Relaxed structures from a DFT study of an O vacancy holding one H in amorphous In-Ga-Zn oxide (In:Ga:Zn = 1:1:2)

They can include metastable forms and reference structures, such as a clean host or a free molecule. Learned potentials proposed many of the starting structures, and made any amorphous part.

A periodic cell (Ga18HIn18O89Zn36, charge +1), relaxed in HSE06:
162
Lattice="12.7268 0 0 0 12.7268 0 0 0 12.7268" pbc="T T T"
Ga 5.544 11.77 0.241
In 4.408 2.385 0.351
Zn 10.679 9.964 0.497
O 4.335 0.292 0.749
Ga 10.57 2.363 0.744
Ga 2.131 4.959 0.747
O 3.53 6.19 0.76
O 11.159 0.406 0.914
In 5.638 5.793 0.883
Zn 0.493 0.304 1.048
Zn 7.836 1.03 1.014
O 7.815 4.992 1.013
O 12.122 8.652 0.976
Ga 9.627 5.489 1.064
O 1.169 11.29 1.156
O 10.87 4.128 1.364
Zn 8.123 10.672 1.39
O 0.564 2.143 1.545
Zn 2.716 7.877 1.57
O 6.343 1.972 1.798
O 6.176 11.257 1.982
O 8.608 12.415 2.271
Zn 7.092 3.68 2.436
O 5.839 7.606 2.357
O 10.725 10.763 2.373
O 3.735 2.458 2.516
O 1.595 4.648 2.457
O 9.421 6.564 2.515
O 3.38 9.782 2.627
Ga 2.171 11.172 2.629
Ga 10.512 12.655 2.612
O 10.326 1.925 2.69
In 12.445 3.786 2.727
In 4.845 0.651 2.785
O 5.582 4.891 2.812
Zn 7.754 7.399 2.834
Zn 12.661 8.767 2.829
O 8.226 9.299 2.814
In 5.414 9.551 2.946
Zn 1.904 1.929 3.009
O 1.621 7.712 3.191
O 2.74 0.04 3.322
Ga 9.862 9.732 3.612
O 12.078 5.525 3.877
Ga 10.612 6.625 3.868
O 11.076 8.395 3.926
O 0.906 10.408 3.872
O 8.16 3.792 4.029
Zn 1.609 5.872 3.999
Ga 9.398 2.496 4.138
In 4.288 3.662 4.088
In 7.52 11.916 4.082
In 5.185 6.578 4.214
O 11.573 12.706 4.207
O 0.628 2.684 4.367
O 5.811 0.336 4.531
O 3.514 5.497 4.598
In 2.46 9.081 4.643
O 8.411 0.988 4.7
O 7.161 6.961 4.799
O 6.359 10.216 4.793
O 4.467 8.465 4.852
O 9.04 10.642 5.023
Ga 12.57 11.421 5.054
Zn 12.076 1.585 5.32
Zn 2.885 0.031 5.364
Zn 8.002 5.196 5.37
O 9.862 5.929 5.364
Zn 6.789 1.889 5.478
O 3.196 2 5.513
Zn 7.575 8.806 5.465
O 5.664 3.407 5.592
O 3.403 10.889 5.573
O 10.405 2.574 5.7
O 1.171 5.228 5.929
Zn 11.911 5.341 5.886
Ga 4.903 9.982 5.982
O 11.756 10.105 6.037
O 0.941 12.534 6.086
In 1.714 3.276 6.291
O 1.597 8.271 6.301
Zn 9.364 0.896 6.373
Ga 12.688 8.777 6.91
Zn 4.564 2.577 7.009
O 11.67 7.248 6.999
O 8.748 8.641 6.969
In 9.905 10.43 7.011
Zn 2.096 6.522 7.055
Zn 9.625 6.785 7.057
O 10.479 12.379 7.143
O 7.953 1.925 7.217
O 0.263 2.157 7.371
Zn 9.575 3.508 7.42
O 8.31 5.03 7.365
O 11.382 4.64 7.61
O 3.941 6.53 7.631
O 5.517 9.547 7.615
Ga 0.809 0.444 7.812
O 3.132 3.614 7.874
O 5.324 1.163 8.04
Zn 5.003 7.869 8.526
Ga 7.095 1.031 8.566
Ga 11.802 6.271 8.621
O 0.203 9.532 8.555
Ga 4.002 5.045 8.655
Zn 10.582 0.401 8.843
O 0.989 6.55 8.833
O 7.553 11.98 8.815
O 2.307 0.239 8.902
Ga 7.291 5.264 8.912
O 6.8 7.046 8.947
O 10.234 2.369 8.985
O 5.696 4.332 8.974
Zn 5.949 10.837 9.009
In 12.074 3.289 9.123
O 9.945 6.954 9.096
In 8.386 8.378 9.06
O 9.813 10.027 9.199
O 12.484 12.625 9.278
In 4.321 0.122 9.575
In 1.572 8.444 9.656
O 3.628 8.283 10.031
Zn 11.563 9.651 9.997
O 11.748 5.185 10.147
O 7.131 9.624 10.189
O 7.22 1.776 10.273
O 1.013 3.299 10.288
O 3.213 5.235 10.341
Ga 1.336 12.24 10.308
Zn 5.747 3.052 10.406
O 8.29 4.605 10.389
Zn 2.894 3.232 10.531
Zn 1.073 5.355 10.539
O 9.714 0.153 10.568
In 8.522 11.193 10.633
Zn 9.143 2.143 10.657
Zn 9.905 5.672 10.661
O 1.891 10.565 10.742
O 4.224 1.884 10.845
O 12.667 8.291 10.988
Zn 3.571 9.78 11.411
H 6.946 0.564 11.46
Zn 3.808 6.789 11.455
In 11.498 0.154 11.577
Zn 6.308 8.703 11.629
O 11.719 10.8 11.673
O 0.892 0.519 11.776
O 11.442 2.305 11.792
O 5.718 7.003 11.963
Zn 0.698 2.567 12.148
Zn 7.636 3.937 12.117
O 7.063 12.581 12.159
O 5.668 3.891 12.328
O 5.197 10.165 12.276
O 0.847 5.735 12.429
O 10.226 6.449 12.384
Zn 12.104 7.008 12.437
In 0.739 9.763 12.454
O 8.895 10.206 12.47
O 2.581 3.362 12.619
O 2.484 8.635 12.596
O 8.835 2.36 12.687
